Relaxed surfaces of Na2Li2Zn3S5 (R3m)

Miller indices refer to the conventional cell with roughly a = 3.9 Å, c = 49.6 Å. A slab's termination, or an adsorbate's site, needn't be the most stable one. Unless it was free, the lattice is the bulk crystal's, which may come from another functional.

A (1 0 -1 10) slab (8 Li, 8 Na, 20 S and 12 Zn atoms), relaxed in r2SCAN with the first 18 atoms held:
48
Lattice="3.9092 0 0 0 20.1427 0 0 0 26.1529" pbc="T T F"
Zn 1.955 14.111 11.149
Li 0 20.097 11.188
S 1.955 5.301 11.658
S 1.955 1.017 11.832
Na 0 3.058 11.813
Zn 0 6.632 12.121
S 0 17.964 12.631
Li 0 9.333 13.019
Zn 1.955 19.233 13.134
S 1.955 14.739 13.449
S 1.955 10.436 13.635
Na 0 12.469 13.622
Li 1.955 1.851 13.992
Zn 0 16.008 13.954
S 0 7.198 14.463
S 0 2.914 14.636
Na 1.955 4.955 14.618
Zn 1.955 8.528 14.925
Li 0 5.266 7.46
S 1.955 6.457 7.88
Na 0 8.54 7.91
S 1.955 10.949 7.988
Li 1.955 18.024 8.414
Zn 0 11.798 8.748
Na 1.955 1.125 8.943
S 0 3.322 8.95
S 0 19.151 8.955
Zn 1.955 4.584 9.312
S 1.955 16.024 9.858
Li 1.955 7.33 10.097
Zn 0 17.219 10.284
S 0 8.502 10.807
Na 1.955 10.483 10.827
S 0 12.815 10.823
S 1.955 19.904 15.49
Li 1.955 11.421 15.742
Zn 0 1.056 16.028
Zn 1.955 17.762 16.122
S 0 16.569 16.295
Na 1.955 14.351 16.439
S 0 12.402 16.626
Li 0 3.874 16.791
S 1.955 9.059 17.305
Zn 0 10.303 17.288
Na 0 6.818 17.511
S 1.955 4.907 17.591
S 0 1.583 18.301
Zn 1.955 2.783 18.282

A (11-20) slab (12 Li, 12 Na, 30 S and 18 Zn atoms), relaxed in r2SCAN:
72
Lattice="6.771 0 0 2.257 16.6846 0 0 0 24.5931" pbc="T T F"
Li 4.595 7.481 7.2
S 6.885 7.95 7.2
Li 4.521 14.191 7.198
S 6.838 14.749 7.182
S 4.539 4.992 7.377
Na 2.205 9.881 7.422
S 4.495 11.694 7.442
Na 6.689 0.004 7.479
S 2.208 1.804 7.549
Zn 6.61 5.83 7.838
Zn 6.513 12.659 7.826
Zn 4.109 2.854 8.019
S 3.449 8.116 9.197
Na 5.693 9.758 9.174
S 3.416 14.883 9.218
Na 5.667 16.51 9.171
Zn 3.447 5.793 9.305
Li 1.179 7.637 9.302
Zn 3.44 12.563 9.314
Li 7.933 14.358 9.281
S 5.638 1.858 9.428
Zn 1.147 2.6 9.404
S 7.928 11.705 9.398
S 1.202 4.986 9.47
S 4.547 5.037 11.292
Li 4.534 7.64 11.256
S 6.818 8.129 11.307
Na 2.308 9.825 11.321
S 4.525 11.762 11.323
Li 4.509 14.351 11.271
S 6.797 14.889 11.285
Na 2.289 16.572 11.327
S 2.268 1.859 11.367
Zn 4.499 2.65 11.372
Zn 6.807 5.807 11.374
Zn 6.783 12.589 11.354
S 5.653 1.859 13.226
Zn 1.113 2.65 13.222
Zn 3.422 5.807 13.219
Zn 3.397 12.589 13.239
S 1.162 5.037 13.301
Li 1.149 7.64 13.337
S 3.432 8.129 13.286
Na 5.694 9.825 13.272
S 7.91 11.762 13.27
Li 7.895 14.351 13.322
S 3.412 14.889 13.309
Na 5.675 16.572 13.267
S 4.587 4.986 15.124
S 2.252 1.858 15.165
Zn 4.532 2.6 15.189
S 4.542 11.705 15.195
Zn 6.833 5.793 15.288
Li 4.564 7.637 15.291
Zn 6.826 12.563 15.279
Li 4.547 14.358 15.312
S 6.834 8.116 15.396
Na 2.308 9.758 15.419
S 6.801 14.883 15.375
Na 2.282 16.51 15.422
Zn 0.724 2.854 16.574
Zn 3.224 5.83 16.756
Zn 3.127 12.659 16.767
S 5.593 1.804 17.044
Na 3.304 0.004 17.114
S 1.153 4.992 17.216
Na 5.59 9.881 17.171
S 7.88 11.694 17.151
Li 1.209 7.481 17.393
S 3.499 7.95 17.393
Li 7.906 14.191 17.395
S 3.452 14.749 17.411

A (1 0 -1 10) slab (8 Li, 8 Na, 20 S and 12 Zn atoms), relaxed in r2SCAN with the first 17 atoms held:
48
Lattice="3.9092 0 0 0 20.1427 0 0 0 26.9722" pbc="T T F"
S 1.955 5.301 11.658
S 1.955 1.017 11.832
Na 0 3.058 11.813
Zn 0 6.632 12.121
S 0 17.964 12.631
Li 0 9.333 13.019
Zn 1.955 19.233 13.134
S 1.955 14.739 13.449
S 1.955 10.436 13.635
Na 0 12.469 13.622
Li 1.955 1.851 13.992
Zn 0 16.008 13.954
S 0 7.198 14.463
S 0 2.914 14.636
Na 1.955 4.955 14.618
Zn 1.955 8.528 14.925
S 1.955 19.861 15.435
Li 0 5.127 7.443
S 1.955 6.372 7.851
Na 0 8.166 8.048
Li 1.955 17.953 8.415
Na 1.955 0.998 8.949
S 0 3.288 8.95
S 0 19.12 8.884
Zn 1.955 4.505 9.358
S 1.955 16.029 9.84
Li 1.955 7.287 10.164
Zn 0 17.184 10.306
S 0 8.511 10.755
S 0 12.767 10.829
Na 1.955 10.8 10.861
Zn 1.955 14.052 11.059
Li 0 20.002 11.082
Li 1.955 11.523 15.704
Zn 0 0.938 15.817
S 0 16.602 16.252
Na 1.955 14.46 16.385
S 0 12.392 16.649
Li 0 3.948 16.709
Zn 1.955 17.774 16.702
S 1.955 9.006 17.3
Zn 0 10.293 17.252
Na 0 6.876 17.548
S 1.955 4.864 17.633
S 0 1.553 18.275
Zn 1.955 2.753 18.269
Zn 0 19.435 18.856
S 1.955 18.374 19.009

A (10-17) slab (16 Li, 16 Na, 40 S and 24 Zn atoms), relaxed in r2SCAN with the first 40 atoms held:
96
Lattice="7.8185 0 0 -1.9546 18.4602 0 0 0 27.0595" pbc="T T F"
Li 1.955 6.366 11.417
Li 5.864 6.366 11.417
Li 0 13.909 11.592
Li 3.909 13.909 11.592
S 0 7.318 12.215
S 3.909 7.318 12.215
S 1.955 14.906 12.368
S 5.864 14.906 12.368
S 1.955 4.039 12.519
S 5.864 4.039 12.519
Na 1.955 9.339 12.507
Na 5.864 9.339 12.507
S 0 11.58 12.695
S 3.909 11.58 12.695
Na 0 16.917 12.665
Na 3.909 16.917 12.665
S 0 0.727 12.839
S 3.909 0.727 12.839
Zn 0 5.217 13.21
Zn 3.909 5.217 13.21
Zn 1.955 12.824 13.354
Zn 5.864 12.824 13.354
Zn 1.955 1.904 13.53
Zn 5.864 1.904 13.53
Li 0 7.815 14.477
Li 3.909 7.815 14.477
Li 1.955 15.358 14.651
Li 5.864 15.358 14.651
S 1.955 8.767 15.275
S 5.864 8.767 15.275
S 0 16.354 15.428
S 3.909 16.354 15.428
S 0 5.487 15.579
S 3.909 5.487 15.579
Na 0 10.787 15.567
Na 3.909 10.787 15.567
Na 1.955 18.366 15.724
Na 5.864 18.366 15.724
S 1.955 13.028 15.754
S 5.864 13.028 15.754
Li 0.021 4.809 8.294
Li 3.888 4.809 8.294
Li 1.948 12.248 8.588
Li 5.871 12.246 8.586
S 5.863 5.747 9.029
S 1.954 5.85 9.01
Zn 1.954 1.345 9.09
S 3.911 13.336 9.192
S -0.001 13.367 9.202
S 0.054 2.573 9.387
S 3.855 2.573 9.387
Na 0.006 7.985 9.453
Na 3.904 7.985 9.452
Na 2.006 15.346 9.547
Na 5.812 15.347 9.547
S 1.95 10.085 9.706
S 5.868 10.079 9.704
S 3.909 17.614 9.824
S 0 17.722 9.804
Zn 5.863 3.793 10.2
Zn 1.954 3.894 10.208
Zn 0 11.289 10.302
Zn 3.909 11.274 10.299
Zn 4.095 0.33 10.584
Zn 7.632 0.33 10.584
S 1.955 2.108 15.842
S 5.864 2.109 15.825
Zn 5.864 6.645 16.21
Zn 1.955 6.647 16.296
Zn 0 14.253 16.382
Zn 3.909 14.253 16.38
Zn 0.008 3.27 16.592
Zn 3.902 3.27 16.592
Li 1.954 9.365 17.533
Li 5.864 9.402 17.524
Li 0 17.112 17.659
Li 3.909 17.076 17.671
S -0.01 10.241 18.507
S 3.919 10.241 18.507
S 1.954 6.823 18.645
S 5.864 6.872 18.633
S 1.95 17.838 18.689
S 5.869 17.838 18.688
Zn 0.058 8.031 18.822
Zn 3.851 8.031 18.823
Na 1.956 12.165 18.754
Na 5.863 12.176 18.781
S 0 14.394 18.801
S 3.909 14.406 18.798
S 0.001 3.483 18.858
S 3.91 3.482 18.858
Zn 5.865 4.495 18.882
Na 5.865 1.421 18.972
Na 1.955 1.522 19.04
Zn 1.948 15.66 18.963
Zn 5.871 15.66 18.961

A (11-23) slab (12 Li, 12 Na, 30 S and 18 Zn atoms), relaxed in r2SCAN with the first 27 atoms held:
72
Lattice="6.771 0 0 -1.1285 16.7987 0 0 0 26.238" pbc="T T F"
Na 5.642 15.785 11.063
S 2.257 0.95 11.293
Zn 4.514 1.713 11.382
S 4.514 4.059 11.657
Zn 0 4.823 11.746
Li 4.514 6.616 11.956
S 0 7.132 12.017
Na 2.257 8.822 12.215
S 4.514 10.754 12.441
Zn 0 11.591 12.539
Li 4.514 13.314 12.741
S 0 13.878 12.807
Na 2.257 15.558 13.004
S 5.642 0.723 13.234
Zn 1.128 1.486 13.323
S 1.128 3.832 13.598
Zn 3.385 4.596 13.688
Li 1.128 6.389 13.898
S 3.385 6.905 13.958
Na 5.642 8.595 14.156
S 1.128 10.526 14.383
Zn 3.385 11.363 14.481
Li 1.128 13.086 14.682
S 3.385 13.651 14.749
Na 5.642 15.331 14.945
S 2.257 0.495 15.175
Zn 4.514 1.259 15.265
S 2.27 1.378 7.501
S 4.554 4.517 7.766
Li 4.585 6.981 7.88
S 0.102 7.496 7.935
Zn 4.17 2.284 8.134
Zn -0.156 5.304 8.285
Na 2.198 9.327 8.349
S 4.435 11.128 8.616
Li 4.465 13.671 8.663
S -0.021 14.185 8.753
Na 2.031 16.052 8.961
Zn -0.325 12.043 9.116
Zn 1.112 1.869 9.361
S 5.65 1.128 9.455
Zn 3.436 5.06 9.745
S 1.191 4.254 9.808
Li 1.168 6.884 9.964
S 3.434 7.38 9.962
Na 5.666 8.999 10.07
S 1.129 10.92 10.559
Zn 3.398 11.821 10.554
Li 1.128 13.62 10.723
S 3.385 14.123 10.768
S 4.577 3.603 15.503
Zn 0.069 4.389 15.652
Li 4.534 6.219 15.895
S 0.038 6.681 16.043
Na 2.269 8.315 16.217
S 4.53 10.3 16.331
Zn 0.064 11.119 16.441
Zn 0.764 1.362 16.651
Li 4.518 12.863 16.667
S 0.002 13.444 16.848
Na 2.298 15.055 16.85
S 5.631 0.248 17.053
Zn 3.213 4.286 17.197
S 1.134 3.408 17.542
Li 1.185 5.86 17.943
S 3.469 6.33 18.045
Na 5.57 8.218 18.009
Zn 3.074 11.049 17.957
S 1.071 10.041 18.237
Na 5.253 14.95 18.616
Li 1.042 12.455 18.734
S 3.32 13.092 18.805
